Relaxed structures from a DFT study of interstitial H near the interface of Si4O5N2 on Si(001)

They can include metastable forms and reference structures, such as a clean host or a free molecule. Learned potentials proposed many of the starting structures, and made any amorphous part.

A periodic cell (H6N22O54Si154), relaxed in r2SCAN:
236
Lattice="11.5491 0 0 0 11.5491 0 -0.5436 -0.5228 28.8671" pbc="T T T"
O 10.923 7.316 0.171
O 3.311 11.337 0.32
O 0.399 11.362 0.301
Si 10.305 11.43 0.504
Si 2.222 3.566 0.643
Si 9.311 3.863 0.577
O 5.152 6.035 0.587
Si 4.577 7.547 0.648
Si 4.954 11.265 0.623
Si 5.217 3.294 0.818
Si 9.475 7.463 1.006
Si 2.276 7.599 1.007
Si 1.852 11.362 1.117
Si 9.561 1.801 1.811
O 5.552 8.081 1.84
Si 5.471 5.247 2.033
Si 1.797 5.534 2.01
Si 9.547 9.594 1.96
Si 5.489 1.469 2.133
Si 1.842 1.839 2.225
Si 9.371 5.532 2.233
Si 5.531 9.673 2.285
Si 1.816 9.432 2.372
Si 7.582 1.729 3.264
Si 11.354 1.868 3.405
Si 7.382 5.617 3.419
Si 11.402 5.566 3.418
Si 7.61 9.664 3.389
Si 3.645 5.568 3.5
Si 11.334 9.466 3.507
Si 3.696 1.732 3.626
Si 3.683 9.575 3.735
Si 7.483 3.658 4.732
Si 7.483 7.622 4.704
Si 7.571 -0.058 4.821
Si 11.342 7.508 4.801
Si 11.354 11.456 4.779
Si 3.687 3.694 4.909
Si 11.366 3.711 4.851
Si 3.686 7.521 4.868
Si 3.63 11.455 5.048
Si 9.393 7.54 6.129
Si 9.466 -0.1 6.191
Si 1.73 3.688 6.227
Si 5.628 3.679 6.213
Si 9.4 3.707 6.157
Si 1.717 7.544 6.173
Si 5.623 7.565 6.183
Si 5.642 11.432 6.223
Si 1.654 -0.109 6.251
Si 5.625 5.634 7.548
Si 9.396 5.637 7.531
Si 1.687 9.477 7.531
Si 9.425 9.483 7.508
Si 1.701 1.788 7.606
Si 5.602 1.774 7.593
Si 9.435 1.8 7.567
Si 1.716 5.638 7.557
Si 5.593 9.486 7.556
Si 3.651 1.76 8.917
Si 7.514 1.767 8.94
Si 3.66 5.646 8.895
Si 7.511 5.638 8.943
Si 11.331 5.637 8.91
Si 3.619 9.494 8.875
Si 7.516 9.492 8.909
Si 11.336 9.486 8.903
Si 11.343 1.786 8.955
Si 3.634 3.699 10.237
Si 3.616 -0.164 10.279
Si 7.494 -0.154 10.315
Si 11.346 -0.157 10.307
Si 7.493 3.691 10.27
Si 11.343 3.708 10.284
Si 3.626 7.588 10.258
Si 7.507 7.584 10.282
Si 11.351 7.581 10.267
Si 5.524 -0.155 11.645
Si 1.731 3.67 11.633
Si 5.544 3.721 11.589
Si 9.411 3.653 11.611
Si 5.551 7.647 11.608
Si 9.443 7.596 11.626
Si 1.724 -0.165 11.696
Si 9.426 -0.153 11.677
Si 1.711 7.55 11.664
Si 5.461 1.799 12.946
Si 9.457 5.61 12.856
Si 5.525 5.692 12.871
Si 9.404 1.767 13.043
Si 1.723 5.579 12.987
Si 1.68 1.772 13.063
Si 1.759 9.458 13.082
Si 5.559 9.518 13.086
Si 9.43 9.487 13.059
Si 7.506 5.741 14.082
Si 7.376 1.778 14.263
Si -0.251 5.416 14.281
Si 3.673 5.673 14.324
Si 3.613 1.835 14.425
Si -0.189 9.408 14.417
Si -0.244 1.714 14.469
Si 3.666 9.455 14.526
Si 7.511 9.578 14.454
Si 7.319 3.829 15.347
Si -0.156 7.35 15.543
Si 7.5 7.538 15.604
Si -0.205 -0.244 15.822
Si 3.629 -0.089 15.788
Si 7.326 0.003 15.82
Si 3.576 3.813 15.768
Si 11.209 3.597 15.898
Si 3.71 7.474 15.887
Si 5.596 4.44 16.83
Si 9.457 7.064 16.791
Si 8.978 3.766 16.923
Si 1.659 6.893 16.949
Si 1.704 0.198 17.048
O 8.438 0.423 16.989
H 1.669 1.696 17.042
Si 5.758 6.796 16.974
Si 1.663 4.376 17.091
Si 5.461 -0.027 17.235
N 9.256 5.411 17.444
Si 9.87 0.003 17.627
O 5.357 10.114 18.144
O 1.379 7.888 18.239
N 5.688 1.368 18.313
O 6.12 3.939 18.346
Si 7.075 2.589 18.413
N 9.806 7.627 18.419
O 6.297 6.983 18.522
O 10.354 1.213 18.624
O 1.998 3.719 18.567
O 9.658 10.255 18.555
Si 9.727 6.001 18.96
Si 1.904 -0.02 19.391
O 11.166 5.447 19.471
Si 9.463 8.927 19.452
Si 4.468 9.97 19.519
N 3.627 -0.055 19.577
O 3.448 8.701 19.558
Si 4.625 1.385 19.71
Si 1.841 8.405 19.696
O 7.641 2.209 19.891
Si 7.173 7.07 19.888
N 1.142 1.509 20.028
N 7.858 8.665 20.006
Si 10.975 1.376 20.129
Si 1.997 3.071 20.058
N 8.515 5.931 20.14
N 1.239 10.025 20.086
N 3.572 2.564 20.552
O 1.394 7.125 20.68
O 7.663 -0.324 20.771
Si 0.486 5.723 20.825
O 10.435 9.027 20.804
O 5.47 9.742 20.767
H 6.184 6.865 20.947
O 10.663 0.032 20.964
O 10.278 2.581 20.957
O 1.389 4.331 20.992
Si 7.07 9.751 21.049
Si 7.188 1.193 21.098
N 5.51 1.245 21.227
Si -0.054 10.216 21.21
Si 9.049 5.675 21.745
H 3.12 0.479 22.047
Si 4.029 1.627 22.023
N 10.787 5.895 22.037
O 8.654 4.188 22.24
Si 9.315 2.72 22.277
O 8.074 1.682 22.355
O 8.132 6.724 22.568
O 7.34 9.29 22.592
O 0.582 10.392 22.699
Si 7.253 7.844 23.32
O 5.665 7.455 23.369
O 4.062 2.054 23.603
O 10.189 2.484 23.6
H 1.287 4.751 23.749
Si 10.995 6.193 23.727
O 10.843 7.778 24.082
Si 1.041 10.93 24.181
O 2.547 -0.014 24.341
H 7.1 4.415 24.327
N 0.89 5.486 24.321
O 3.248 8.117 24.34
O 9.678 5.569 24.463
O 0.083 0.592 24.652
Si 4.729 7.535 24.688
Si 3.635 1.076 24.879
N 7.86 7.778 24.923
Si 10.505 1.697 24.968
N 0.908 9.527 25.149
N 7.137 4.98 25.165
Si 8.411 6.115 25.318
O 4.94 0.286 25.422
O 4.623 6.047 25.367
Si 10.936 8.789 25.355
O 9.813 9.944 25.434
Si 2.222 8.533 25.55
O 9.222 0.946 25.611
N 5.4 8.637 25.826
O 10.995 2.821 26.004
Si 1.373 5.58 25.977
Si 7.08 8.853 26.039
N 7.29 10.573 26.024
O 3.067 2.004 26.078
Si 5.759 5.168 26.162
O 1.831 7.11 26.224
Si 8.916 11.037 26.246
O 2.505 4.508 26.41
Si 5.952 -0.062 26.658
O 10.901 7.947 26.731
O 2.987 9.41 26.658
N 5.126 3.695 26.79
N 8.891 6.181 26.945
Si 3.431 3.312 27.001
N 0.028 5.289 27.02
Si 4.478 9.12 27.178
O 6.51 1.317 27.302
Si -0.375 3.652 27.368
O 6.312 6.056 27.415
Si 10.478 6.542 27.433
O 7.473 8.404 27.557
O 9.233 11.03 27.839
Si 6.106 2.774 27.923
Si 7.643 6.816 27.948
N 5.121 10.557 27.887
O 0.752 2.847 28.188
O 4.39 7.903 28.221
O 9.933 3.644 28.372
O 7.467 3.465 28.455
H 1.215 7.326 28.52
N 3.215 2.988 28.714

A periodic cell (H13N44O108Si308, charge +1), relaxed in HSE06:
473
Lattice="11.5491 11.5491 0 -11.5491 11.5491 0 -0.5436 -0.5228 28.8671" pbc="T T T"
O -0.628 7.279 0.177
O -0.638 18.835 0.159
O -8.249 11.316 0.345
O 3.3 11.321 0.35
O -11.158 11.351 0.327
O 0.389 11.355 0.335
Si -1.251 11.406 0.538
Si 10.299 11.417 0.519
Si -2.248 3.827 0.583
O 5.147 6.026 0.612
Si -6.608 11.242 0.631
Si 4.941 11.245 0.637
Si -2.251 15.374 0.577
O 5.144 17.573 0.619
Si 2.198 3.557 0.654
Si -6.978 7.534 0.68
Si 4.573 7.535 0.68
Si 2.201 15.113 0.684
Si -6.365 14.833 0.823
Si 5.184 14.833 0.845
Si -2.07 7.443 1.012
Si 2.274 7.584 1.041
Si -2.076 18.994 1.001
Si 2.273 19.132 1.046
Si -9.705 11.35 1.137
Si 1.844 11.352 1.142
Si -1.982 13.333 1.834
Si 9.565 13.334 1.832
O -5.99 8.072 1.857
O 5.557 8.071 1.862
Si 1.797 5.519 2.035
Si -1.991 9.57 1.985
Si 9.554 9.575 1.97
Si -6.083 16.78 2.047
Si -6.063 13.006 2.132
Si 5.484 13.002 2.147
Si 5.467 16.784 2.058
Si 1.798 17.073 2.053
Si -2.169 5.51 2.235
Si -9.705 13.379 2.239
Si -2.17 17.062 2.227
Si -6.014 9.662 2.297
Si 5.534 9.662 2.3
Si 1.845 13.376 2.253
Si 1.817 9.422 2.396
Si 1.816 20.973 2.396
Si -3.967 13.271 3.266
Si 7.583 13.27 3.271
Si -0.189 1.863 3.42
Si -4.156 5.602 3.426
Si -0.145 5.556 3.434
Si -3.932 9.651 3.399
Si 7.618 9.652 3.394
Si -0.189 13.408 3.427
Si -0.151 17.106 3.436
Si -4.157 17.151 3.419
Si 3.648 5.559 3.514
Si -0.207 9.453 3.532
Si 3.651 17.111 3.526
Si -0.212 21.005 3.524
Si -7.845 13.277 3.632
Si 3.703 13.271 3.646
Si -7.859 9.569 3.747
Si 3.69 9.568 3.75
Si -4.049 7.609 4.708
Si 7.498 7.61 4.703
Si -4.052 15.199 4.737
Si 7.499 15.197 4.741
Si -0.191 7.495 4.818
Si -0.179 11.448 4.794
Si -3.961 11.487 4.819
Si 7.582 11.484 4.822
Si 11.364 11.452 4.785
Si -0.196 19.047 4.815
Si -0.17 3.705 4.867
Si 3.7 7.513 4.876
Si -7.849 15.236 4.92
Si 3.704 15.235 4.926
Si -0.17 15.254 4.868
Si 3.701 19.067 4.88
Si 3.645 11.447 5.062
Si -7.902 11.455 5.051
Si -2.141 7.533 6.137
Si -2.145 19.085 6.133
Si -2.134 3.704 6.166
Si 1.748 3.69 6.238
Si 1.738 7.537 6.183
Si -5.905 7.56 6.184
Si 5.641 7.562 6.183
Si -9.877 11.446 6.246
Si -5.884 11.438 6.214
Si -2.067 11.444 6.194
Si 5.661 11.429 6.226
Si 9.477 11.45 6.19
Si -5.905 15.232 6.216
Si -2.137 15.249 6.162
Si 1.75 15.234 6.238
Si 5.649 15.222 6.221
Si 1.735 19.087 6.182
Si 1.674 11.434 6.262
Si -5.898 5.631 7.549
Si -2.13 5.635 7.542
Si -5.918 9.494 7.536
Si -2.093 9.479 7.507
Si 1.725 9.472 7.537
Si 9.443 9.485 7.501
Si -2.136 17.181 7.531
Si 1.715 21.034 7.517
Si 1.723 1.788 7.609
Si 1.741 5.639 7.574
Si 5.62 9.485 7.552
Si -5.919 13.327 7.586
Si -2.088 13.343 7.569
Si 1.731 13.333 7.612
Si 5.629 13.318 7.596
Si 9.452 13.347 7.57
Si -5.908 17.188 7.552
Si 1.748 17.183 7.572
Si -7.888 9.516 8.838
Si -4.017 5.638 8.947
Si -0.195 5.643 8.922
Si 3.686 5.662 8.911
Si -4.002 9.495 8.897
Si -0.175 9.481 8.896
Si 3.66 9.496 8.88
Si 7.539 9.5 8.904
Si -7.866 13.323 8.907
Si -4.008 13.319 8.933
Si 3.683 13.306 8.92
Si 7.538 13.316 8.944
Si -4.02 17.195 8.94
Si -0.199 17.185 8.904
Si 3.701 17.189 8.907
Si -0.186 21.051 8.876
Si -0.187 1.789 8.951
Si -0.177 13.33 8.953
Si 3.667 3.706 10.236
Si -7.869 7.623 10.216
Si -0.171 19.15 10.226
Si -0.18 -0.153 10.296
Si -4.03 3.692 10.273
Si -0.18 3.708 10.283
Si -4.007 7.595 10.272
Si -0.157 7.593 10.278
Si 3.663 7.608 10.283
Si 7.528 7.596 10.273
Si -7.889 11.396 10.254
Si -4.015 11.396 10.3
Si -0.149 11.382 10.296
Si 3.668 11.386 10.284
Si 7.525 11.397 10.318
Si -4.028 15.245 10.258
Si 3.686 15.233 10.254
Si -0.17 15.253 10.276
Si -2.113 3.661 11.607
Si 1.762 3.68 11.62
Si -2.076 7.615 11.618
Si -5.958 7.672 11.59
Si 5.595 7.664 11.631
Si -5.982 11.404 11.626
Si -2.072 11.39 11.644
Si -2.109 15.218 11.591
Si 1.771 15.219 11.622
Si 5.596 15.242 11.624
Si -5.967 15.278 11.584
Si 1.76 19.134 11.579
Si -2.074 19.192 11.585
Si 1.747 7.576 11.69
Si -9.785 11.4 11.653
Si 1.778 11.372 11.689
Si 5.569 11.399 11.663
Si 9.456 11.404 11.676
Si -2.038 5.629 12.833
Si -5.987 5.709 12.832
Si -2.012 17.207 12.785
Si 5.594 5.692 12.871
Si -6.053 13.349 12.933
Si 1.821 17.187 12.89
Si -2.116 1.778 13.037
Si 1.718 1.774 13.03
Si 1.786 5.588 12.977
Si -9.772 9.469 13.009
Si -2.09 13.307 12.993
Si 1.747 13.303 13.042
Si 5.556 13.318 13.018
Si -5.961 9.55 13.085
Si -2.087 9.51 13.057
Si 1.791 9.483 13.132
Si 5.601 9.54 13.118
Si 9.433 9.503 13.066
Si -4.006 5.79 14.018
Si -3.937 17.349 14.027
Si -4.108 13.327 14.219
Si -0.127 17.103 14.153
Si -0.188 5.469 14.252
Si 3.742 5.636 14.319
Si 3.722 17.23 14.284
Si -0.205 1.742 14.425
Si -0.195 13.305 14.409
Si 7.478 13.292 14.37
Si -7.91 13.361 14.401
Si 3.661 13.355 14.436
Si -0.153 21.014 14.36
Si -7.889 9.418 14.458
Si -0.19 9.472 14.453
Si -3.992 9.603 14.474
Si 7.534 9.631 14.513
Si 3.718 9.438 14.567
Si -3.964 15.394 15.227
Si -4.166 3.881 15.273
Si -0.096 7.389 15.545
Si -0.07 18.982 15.502
Si -4.002 7.549 15.578
Si -3.991 19.104 15.601
Si -8.058 11.398 15.705
Si -0.066 15.29 15.672
Si 3.667 15.366 15.723
Si -0.286 -0.206 15.781
Si -0.228 3.642 15.83
Si 3.701 3.762 15.759
Si -7.792 7.472 15.848
Si 3.648 11.45 15.838
Si -4.389 11.601 15.828
Si 3.798 7.408 15.897
Si -0.358 11.412 15.85
Si 7.561 11.553 16.044
Si -2.141 15.545 16.67
Si -5.7 15.803 16.674
Si -2.445 3.896 16.757
Si -2.043 7.116 16.77
Si 5.669 16.003 16.766
Si -1.998 18.754 16.762
Si -5.751 6.801 16.928
Si 1.727 6.871 16.935
Si 1.722 18.447 16.912
H 1.666 1.685 17.018
Si 5.855 6.649 16.96
Si -9.941 11.737 17.023
Si 1.636 11.775 17.048
H 1.648 13.274 17.028
Si 1.799 15.956 17.044
Si 1.765 4.357 17.062
Si -6.322 11.308 17.204
Si 5.522 11.532 17.312
O -3.497 12.4 17.335
N -2.166 17.11 17.346
N -2.236 5.471 17.416
Si 9.602 11.535 17.476
Si -1.907 11.705 17.714
O -3.236 2.792 17.765
H -2.299 14.625 17.817
O -4.971 14.953 17.944
O -6.411 9.924 18.116
O 1.403 7.83 18.238
O 5.344 10.133 18.211
O 1.39 19.373 18.23
N -6.088 12.631 18.342
Si -4.585 13.443 18.326
O 6.054 15.512 18.319
N -1.793 7.699 18.407
N 5.643 12.916 18.42
N -1.753 19.258 18.422
O -1.33 1.123 18.523
O 1.997 3.684 18.548
O 6.298 6.862 18.523
O -5.247 6.959 18.485
O -2.211 10.34 18.507
O 9.395 10.273 18.471
O 1.994 15.266 18.533
Si 6.91 14.159 18.59
O -1.245 12.784 18.707
Si -1.831 6.061 18.95
Si -1.828 17.618 18.922
Si -2.21 8.982 19.432
Si -9.772 11.464 19.359
Si 1.842 11.527 19.384
Si -2.207 20.527 19.437
O -0.4 5.504 19.457
O -0.426 17.006 19.457
O 3.409 8.695 19.574
Si -7.207 9.86 19.561
Si 4.416 9.967 19.556
N -8.068 11.367 19.632
N 3.556 11.478 19.599
Si 1.809 8.386 19.695
O -8.193 8.592 19.685
Si 1.746 19.899 19.71
Si -7.081 12.78 19.761
Si 4.55 12.896 19.794
O -3.921 13.409 19.776
N 1.02 1.474 19.939
Si -4.412 7.023 19.875
Si -4.41 18.6 19.898
Si -0.707 1.323 20.027
Si 1.909 3.017 20.028
N -3.775 8.63 20.029
N 7.753 8.669 20.004
N -10.437 9.967 20.041
N 1.104 13.073 20.02
Si 1.968 14.629 20.031
N -3.043 5.925 20.121
N 1.179 10.01 20.053
O 7.411 13.856 20.088
N -3.039 17.502 20.106
Si -0.595 12.947 20.2
N -8.084 14.014 20.555
N 3.523 14.114 20.575
O 1.359 7.122 20.696
O -1.205 9.096 20.745
O 1.294 18.655 20.704
Si 0.452 5.716 20.825
O -6.153 9.709 20.767
O 5.386 9.732 20.822
O 7.549 11.241 20.81
Si 0.42 17.247 20.823
O -1.251 20.609 20.795
O -1.403 2.503 20.894
H -5.418 6.779 20.913
H 6.142 6.813 20.943
O 10.581 11.555 20.91
O 1.322 4.294 20.953
O -3.939 11.118 20.957
O -0.894 11.596 21.009
O -1.319 14.129 21.025
O 1.34 15.869 20.961
Si -4.573 9.655 21.116
Si 6.987 9.747 21.076
Si -4.436 12.637 21.137
Si -0.09 10.209 21.203
N -6.117 12.743 21.22
Si 7.052 12.732 21.224
Si -0.146 21.75 21.196
N 5.375 12.714 21.339
Si -2.528 5.634 21.733
Si -2.537 17.228 21.724
N -0.797 5.876 22.037
N -0.81 17.413 22.04
H -8.473 11.972 22.09
H 2.906 12.101 22.076
Si -7.588 13.136 22.054
Si 3.897 13.18 22.078
O -2.91 4.145 22.218
O -2.965 15.749 22.216
Si -2.291 2.662 22.266
O -3.589 13.281 22.333
Si -2.318 14.283 22.312
O 7.997 13.2 22.444
O -3.455 18.281 22.538
O -3.475 6.654 22.558
O -4.331 9.177 22.641
O 7.288 9.278 22.606
O 0.57 10.327 22.683
O -11.027 10.389 22.669
Si -4.368 7.728 23.35
Si 7.213 7.827 23.323
O -5.945 7.322 23.398
O 5.63 7.43 23.376
O -1.378 2.425 23.566
O -7.528 13.574 23.618
Si -0.597 6.157 23.734
O 3.966 13.593 23.653
O -1.5 14.021 23.66
H 1.275 16.312 23.727
Si -0.6 17.713 23.73
H 1.213 4.689 23.76
O -0.748 7.736 24.102
O -0.755 19.298 24.078
Si -10.545 10.895 24.164
Si 0.999 10.889 24.171
N 0.848 5.448 24.317
O -9.044 11.511 24.339
H -4.489 15.947 24.336
N 0.841 17.002 24.322
H -4.472 4.332 24.388
O -8.331 8.055 24.354
O 3.223 8.091 24.351
O 2.492 11.512 24.373
O -1.917 5.528 24.457
O -1.923 17.097 24.451
O 0.048 0.547 24.646
O 0.008 12.097 24.571
Si -6.862 7.467 24.723
Si 4.703 7.513 24.701
N -3.743 7.709 24.939
Si -7.95 12.587 24.894
Si 3.581 12.595 24.923
N -3.729 19.305 24.923
Si -1.071 1.659 24.954
Si -1.089 13.2 24.985
N 0.874 9.491 25.147
N 0.882 21.03 25.118
N -4.442 4.929 25.2
N -4.445 16.51 25.172
Si -3.168 6.063 25.34
Si -3.177 17.647 25.32
O 4.604 6.029 25.384
Si -0.641 8.746 25.373
O -6.643 11.79 25.418
O 4.901 11.808 25.432
O 4.591 17.549 25.431
Si -0.643 20.304 25.351
O -1.774 9.888 25.473
O 9.786 9.908 25.461
Si -9.362 8.485 25.551
Si 2.191 8.497 25.555
O 9.203 12.461 25.612
O -2.341 12.441 25.667
N -6.186 8.596 25.834
N 5.369 8.618 25.838
O -0.563 2.78 25.988
Si 1.342 5.54 25.97
Si -4.507 8.808 26.047
Si 7.048 8.833 26.047
N -4.289 10.531 26.042
N 7.265 10.552 26.042
O -0.522 14.289 26.017
Si 1.338 17.085 25.975
O -8.495 13.518 26.096
O 3.038 13.508 26.139
Si -5.811 5.127 26.205
O 1.797 7.069 26.211
Si -5.814 16.698 26.177
O 1.796 18.614 26.227
Si -2.662 10.983 26.289
Si 8.895 11.012 26.264
O 2.476 4.467 26.392
O 2.465 16.01 26.409
O -0.654 7.905 26.745
O -8.6 9.362 26.66
O 2.951 9.363 26.673
Si -5.633 11.45 26.66
Si 5.917 11.46 26.666
O -0.657 19.454 26.72
N -6.448 15.225 26.8
N 5.095 15.211 26.825
N -2.682 17.715 26.94
N 0.004 5.244 27.018
N -2.669 6.15 26.957
Si -8.141 14.839 27.006
Si 3.399 14.836 27.032
N -0.011 16.791 27.009
Si -7.109 9.087 27.186
Si 4.446 9.094 27.192
O -5.091 12.836 27.299
O 6.466 12.836 27.319
Si -0.404 3.607 27.359
O -5.24 6.013 27.45
Si -1.082 6.502 27.443
Si -0.399 15.154 27.369
O -5.25 17.577 27.43
Si -1.093 18.056 27.425
O -4.102 8.365 27.56
O 7.448 8.379 27.558
N -6.465 10.526 27.888
N 5.087 10.533 27.895
O -2.345 10.973 27.88
O 9.222 11.015 27.856
Si -5.48 14.292 27.932
Si -3.921 18.346 27.95
Si -3.911 6.787 27.961
Si 6.07 14.286 27.954
O 0.712 2.827 28.213
O -7.189 7.888 28.246
O 4.37 7.892 28.25
O 0.708 14.395 28.25
O -1.667 3.587 28.332
O -1.68 15.134 28.317
O -4.122 3.412 28.509
H 1.219 7.296 28.549
O -4.126 14.958 28.503
H 1.213 18.835 28.554
N -8.364 14.533 28.72
N 3.185 14.537 28.746
